Relaxed point defects in Sn3SrCa2Te6 (P-3m1)

Each is one defect in a periodic cell, named by the atoms that it adds and removes. Nearby atoms may have rearranged, and its site needn't be the most stable one. Unless it was free, the lattice is the bulk crystal's, which may come from another functional.

One interstitial H atom (Ca14HSn21Sr7Te42, charge +1), loosely relaxed in r2SCAN:
85
Lattice="9.111 7.8904 0 11.3888 -3.9452 0 4.5555 0 -22.536" pbc="T T T"
Sn 4.558 -0.001 -22.524
Te 11.336 -1.274 -20.694
Te 15.935 -1.309 -20.666
Te 13.674 2.579 -20.691
Te 18.225 2.639 -20.669
Te 9.115 2.651 -20.679
Te 15.94 6.579 -20.667
Te 22.818 2.66 -20.591
Ca 13.56 -2.515 -18.889
Ca 6.862 1.331 -18.885
Ca 13.715 5.118 -18.882
Ca 11.366 1.329 -18.838
Ca 15.961 1.302 -18.838
Ca 20.5 1.318 -18.835
Ca 18.211 5.26 -18.837
H 12.668 7.32 -18.501
Te 4.507 -0.037 -17.091
Te 9.096 -0.009 -16.99
Te 13.651 0.017 -16.977
Te 18.221 -0.02 -16.99
Te 11.392 3.935 -16.987
Te 15.962 3.915 -16.975
Te 20.495 3.94 -16.991
Sn 18.253 2.592 -15.185
Sn 11.404 -1.29 -15.138
Sn 9.091 2.589 -15.119
Sn 13.604 2.664 -15.125
Sn 11.303 6.527 -15.067
Sn 15.894 -1.165 -15.009
Sn 16.07 6.457 -15.025
Te 13.647 -2.62 -13.291
Te 6.827 1.319 -13.286
Te 11.383 1.324 -13.281
Te 15.948 1.299 -13.291
Te 9.115 5.268 -13.277
Te 13.664 5.267 -13.275
Te 18.193 5.264 -13.293
Sr 4.547 0.002 -11.243
Sr 9.098 0.008 -11.237
Sr 13.649 -0.013 -11.234
Sr 6.838 3.927 -11.231
Sr 11.393 3.938 -11.227
Sr 15.924 3.937 -11.223
Sr 20.498 3.946 -11.226
Te 6.824 -1.329 -9.234
Te 11.373 -1.327 -9.232
Te 15.936 -1.326 -9.234
Te 9.11 2.619 -9.223
Te 13.66 2.609 -9.225
Te 18.216 2.617 -9.236
Te 11.385 6.565 -9.231
Sn 9.105 -2.633 -7.391
Sn 13.662 -2.634 -7.389
Sn 6.828 1.316 -7.388
Sn 11.386 1.309 -7.384
Sn 15.939 1.311 -7.387
Sn 9.115 5.258 -7.386
Sn 13.669 5.255 -7.384
Te 4.554 0.004 -5.515
Te 9.106 0.006 -5.526
Te 13.665 0.005 -5.528
Te 20.499 3.946 -5.524
Te 6.832 3.953 -5.529
Te 11.391 3.95 -5.522
Te 15.939 3.952 -5.521
Ca 6.835 -1.313 -3.692
Ca 11.381 -1.32 -3.701
Ca 4.549 2.639 -3.697
Ca 9.109 2.632 -3.699
Ca 13.666 2.618 -3.695
Ca 18.218 2.623 -3.696
Ca 11.388 6.574 -3.693
Te 9.101 -2.652 -1.85
Te 2.263 1.311 -1.85
Te 6.826 1.334 -1.832
Te 11.382 1.302 -1.848
Te 15.943 1.306 -1.836
Te 13.683 5.237 -1.827
Te 9.111 5.251 -1.843
Sn 4.521 0.025 0
Sn 9.122 -0.027 -0.017
Sn 13.661 0.014 -0.004
Sn 6.851 3.92 -0.022
Sn 11.387 3.932 0.002
Sn 15.911 3.964 -0.013

One interstitial H atom (Ca14HSn21Sr7Te42, charge -1), relaxed in r2SCAN:
85
Lattice="9.111 7.8904 0 11.3888 -3.9452 0 4.5555 0 -22.536" pbc="T T T"
Sn 15.943 3.946 -22.525
Sn 13.668 7.887 -22.533
Te 11.389 -1.295 -20.693
Te 15.958 -1.307 -20.689
Te 9.108 2.64 -20.689
Te 13.666 2.63 -20.682
Te 18.227 2.642 -20.681
Te 22.77 2.627 -20.691
Te 15.942 6.589 -20.682
Ca 13.665 -2.628 -18.861
Ca 6.849 1.33 -18.825
Ca 11.367 1.326 -18.827
Ca 15.961 1.301 -18.833
Ca 20.503 1.294 -18.824
Ca 13.642 5.251 -18.838
Ca 18.228 5.281 -18.837
Te 4.559 0.007 -17.061
Te 13.645 -0.006 -17.058
Te 15.941 3.941 -17.081
Te 20.509 3.926 -17.056
Te 9.1 0.005 -16.986
Te 18.243 -0.009 -16.981
Te 11.378 3.922 -16.981
Sn 11.398 -1.337 -15.154
Sn 15.917 -1.317 -15.162
Sn 11.398 6.596 -15.157
Sn 13.731 2.599 -15.146
Sn 18.212 2.703 -15.146
Sn 15.881 6.544 -15.149
Sn 9.107 2.627 -15.002
Te 6.662 1.234 -13.406
Te 11.564 1.224 -13.397
Te 9.105 5.46 -13.407
Te 13.672 -2.623 -13.299
Te 16.031 1.301 -13.283
Te 13.607 5.205 -13.282
Te 18.194 5.352 -13.285
H 9.106 2.631 -11.925
Sr 4.513 -0.061 -11.261
Sr 13.745 -0.011 -11.263
Sr 9.111 0.283 -11.346
Sr 7.082 3.803 -11.343
Sr 11.141 3.802 -11.344
Sr 15.944 3.943 -11.273
Sr 20.471 4.014 -11.267
Te 6.866 -1.292 -9.272
Te 11.373 -1.26 -9.27
Te 16.013 -1.344 -9.269
Te 13.62 2.629 -9.274
Te 18.235 2.576 -9.274
Te 11.337 6.515 -9.272
Te 9.116 2.612 -8.914
Sn 9.13 -2.637 -7.451
Sn 13.67 5.277 -7.454
Sn 13.672 -2.627 -7.444
Sn 15.93 1.309 -7.449
Sn 6.835 1.31 -7.347
Sn 11.401 1.322 -7.345
Sn 9.11 5.265 -7.35
Te 15.943 3.953 -5.56
Te 4.509 -0.018 -5.512
Te 9.116 -0.015 -5.508
Te 13.714 -0.023 -5.509
Te 6.815 3.965 -5.505
Te 11.412 3.966 -5.505
Te 20.502 3.999 -5.517
Ca 6.821 -1.329 -3.709
Ca 11.4 -1.306 -3.69
Ca 4.561 2.615 -3.692
Ca 9.113 2.629 -3.709
Ca 13.685 2.622 -3.71
Ca 18.218 2.647 -3.71
Ca 11.374 6.581 -3.69
Te 9.105 -2.639 -1.855
Te 6.837 1.296 -1.86
Te 11.394 1.316 -1.858
Te 15.95 1.31 -1.856
Te 9.1 5.248 -1.857
Te 13.661 5.245 -1.852
Te 2.276 1.308 -1.842
Sn 4.55 -0.005 0.002
Sn 9.112 0.003 -0.002
Sn 13.667 0.013 0.001
Sn 6.839 3.94 0
Sn 15.942 3.94 -0.001
